Relaxed structures: I4/mmm In(001) on Pm-3m VRh3(100)

5 cells of In(001) on 4 of VRh3(100), with [2-10] along [010]; the film is strained by +1.9% and +1.9% in the plane and −3.7% along its normal. The learned potential PET-MAD placed the film on the substrate, for up to three pairs of terminations. DFT then relaxed up to 6 Å on each side of the interface, with the rest of the substrate held and the rest of the film rigid, and the same atoms of each slab alone.

The interface (In25Rh48V16), relaxed in r2SCAN+rVV10:
89
Lattice="7.5386 0 0 0 7.5386 0 0 0 38.4" pbc="T T F"
Rh 1.887 0 6.991
Rh 5.656 0 6.991
Rh 0.001 1.886 6.991
Rh 3.77 1.886 6.991
Rh 1.887 3.769 6.991
Rh 5.656 3.769 6.991
Rh 0.001 5.655 6.991
Rh 3.77 5.655 6.991
V 0.004 0.002 8.679
V 3.773 0.002 8.679
V 0.004 3.771 8.679
V 3.773 3.771 8.679
Rh 1.881 1.884 8.766
Rh 5.651 1.884 8.766
Rh 1.881 5.654 8.766
Rh 5.651 5.654 8.766
Rh 1.882 0 10.648
Rh 5.652 0 10.648
Rh -0.001 1.884 10.649
Rh 3.769 1.884 10.649
Rh 1.882 3.769 10.648
Rh 5.652 3.769 10.648
Rh -0.001 5.654 10.649
Rh 3.769 5.654 10.649
V 0 0 12.489
V 3.769 0 12.489
Rh 1.885 1.885 12.489
Rh 5.654 1.885 12.489
V 0 3.769 12.489
V 3.769 3.769 12.489
Rh 1.885 5.654 12.489
Rh 5.654 5.654 12.489
Rh 1.885 0 14.373
Rh 5.654 0 14.373
Rh 0 1.885 14.373
Rh 3.769 1.885 14.373
Rh 1.885 3.769 14.373
Rh 5.654 3.769 14.373
Rh 0 5.654 14.373
Rh 3.769 5.654 14.373
V 3.772 0.001 16.167
V 7.535 0.001 16.165
V 3.77 3.769 16.165
V 7.536 3.77 16.167
Rh 1.884 1.88 16.258
Rh 5.652 1.896 16.266
Rh 5.652 5.644 16.265
Rh 1.883 5.66 16.256
Rh 1.882 3.771 18.142
Rh 1.878 0.001 18.181
Rh 3.778 1.899 18.174
Rh 7.526 1.898 18.173
Rh 5.651 3.77 18.23
Rh 3.775 5.641 18.173
Rh 7.524 5.643 18.171
Rh 5.652 7.538 18.177
V 3.764 0 19.788
V 7.538 7.537 19.793
V 0.043 3.773 19.878
V 3.712 3.769 19.879
Rh 1.879 1.928 20.037
Rh 1.879 5.622 20.038
Rh 5.652 1.844 20.125
Rh 5.66 5.691 20.117
In 3.57 1.545 22.107
In 0.171 1.629 22.099
In 5.623 3.784 22.107
In 0.221 5.942 22.113
In 3.598 5.963 22.074
In 6.23 7.292 24.448
In 0.123 4.122 24.533
In 1.719 1.284 24.64
In 4.684 2.65 24.733
In 3.109 5.728 24.871
In 3.956 0.46 27.024
In 6.971 1.968 27.024
In 2.448 3.476 27.024
In 5.463 4.984 27.024
In 0.94 6.491 27.024
In 1.695 1.207 29.301
In 4.71 2.715 29.301
In 0.187 4.223 29.301
In 3.203 5.73 29.301
In 6.218 7.238 29.301
In 3.957 0.459 31.601
In 6.972 1.966 31.601
In 2.449 3.474 31.601
In 5.464 4.982 31.601
In 0.941 6.489 31.601

The strained slab of I4/mmm In(001) alone (In25), relaxed in r2SCAN+rVV10:
25
Lattice="7.5386 0 0 0 7.5386 0 0 0 22.4" pbc="T T F"
In 3.895 0.49 6.428
In 6.911 1.997 6.428
In 2.388 3.505 6.428
In 5.403 5.013 6.428
In 0.88 6.52 6.428
In 1.634 1.243 8.823
In 4.649 2.751 8.823
In 0.126 4.258 8.823
In 3.142 5.766 8.823
In 6.157 7.274 8.823
In 3.896 0.489 11.199
In 6.911 1.997 11.199
In 2.388 3.504 11.199
In 5.404 5.012 11.199
In 0.88 6.52 11.199
In 1.635 1.236 13.476
In 4.65 2.743 13.476
In 0.127 4.251 13.476
In 3.143 5.759 13.476
In 6.158 7.266 13.476
In 3.897 0.487 15.777
In 6.912 1.995 15.777
In 2.389 3.502 15.777
In 5.404 5.01 15.777
In 0.881 6.518 15.777

The interface (In25Rh48V16), relaxed in r2SCAN+rVV10:
89
Lattice="7.5386 0 0 0 7.5386 0 0 0 38.4" pbc="T T F"
Rh 1.877 1.884 7.005
Rh 5.646 1.884 7.005
Rh 1.877 5.654 7.005
Rh 5.646 5.654 7.005
V 0.008 3.767 7.21
V 3.777 3.767 7.21
V 0.008 7.536 7.21
V 3.777 7.536 7.21
Rh 3.768 1.882 8.897
Rh 7.537 1.882 8.897
Rh 1.883 3.768 8.897
Rh 5.652 3.768 8.897
Rh 3.768 5.651 8.897
Rh 7.537 5.651 8.897
Rh 1.883 7.537 8.897
Rh 5.652 7.537 8.897
Rh 1.883 1.884 10.797
Rh 5.652 1.884 10.797
Rh 1.883 5.653 10.797
Rh 5.652 5.653 10.797
V 0.001 0 10.871
V 3.77 0 10.871
V 0.001 3.769 10.871
V 3.77 3.769 10.871
Rh 1.885 0 12.677
Rh 5.654 0 12.677
Rh 0 1.885 12.677
Rh 3.769 1.885 12.677
Rh 1.885 3.769 12.677
Rh 5.654 3.769 12.677
Rh 0 5.654 12.677
Rh 3.769 5.654 12.677
V 0 0 14.561
V 3.769 0 14.561
Rh 1.885 1.885 14.561
Rh 5.654 1.885 14.561
V 0 3.769 14.561
V 3.769 3.769 14.561
Rh 1.885 5.654 14.561
Rh 5.654 5.654 14.561
Rh 1.887 0.002 16.387
Rh 0.001 1.883 16.411
Rh 3.771 1.882 16.388
Rh 1.886 3.771 16.41
Rh 5.652 3.769 16.411
Rh 3.767 5.657 16.386
Rh 7.538 5.657 16.411
Rh 5.651 7.537 16.387
Rh 5.619 1.847 18.286
Rh 1.922 1.85 18.285
Rh 1.922 5.693 18.285
Rh 5.613 5.691 18.285
V 0.001 0.003 18.398
V 0.002 3.766 18.409
V 3.769 3.769 18.398
V 3.768 0.002 18.505
Rh 0.008 1.889 20.039
Rh 1.88 3.778 20.034
Rh 5.656 3.762 20.032
Rh 7.531 5.652 20.027
Rh 1.855 0.005 20.162
Rh 3.773 1.916 20.165
Rh 3.766 5.623 20.162
Rh 5.687 7.536 20.162
In 5.909 2.082 22.138
In 1.692 2.17 22.143
In 5.865 5.393 22.128
In 1.602 5.456 22.13
In 3.765 7.521 22.167
In 7.362 3.711 24.4
In 1.271 0.435 24.567
In 4.087 2.234 24.573
In 3.017 5.171 24.714
In 5.861 6.938 24.681
In 6.63 1.44 27.085
In 2.106 2.948 27.085
In 5.122 4.456 27.085
In 0.599 5.964 27.085
In 3.614 7.471 27.085
In 1.353 0.679 29.362
In 4.369 2.187 29.362
In 7.384 3.695 29.362
In 2.861 5.202 29.362
In 5.877 6.71 29.362
In 6.631 1.438 31.663
In 2.107 2.946 31.663
In 5.123 4.454 31.663
In 0.6 5.962 31.663
In 3.615 7.469 31.663
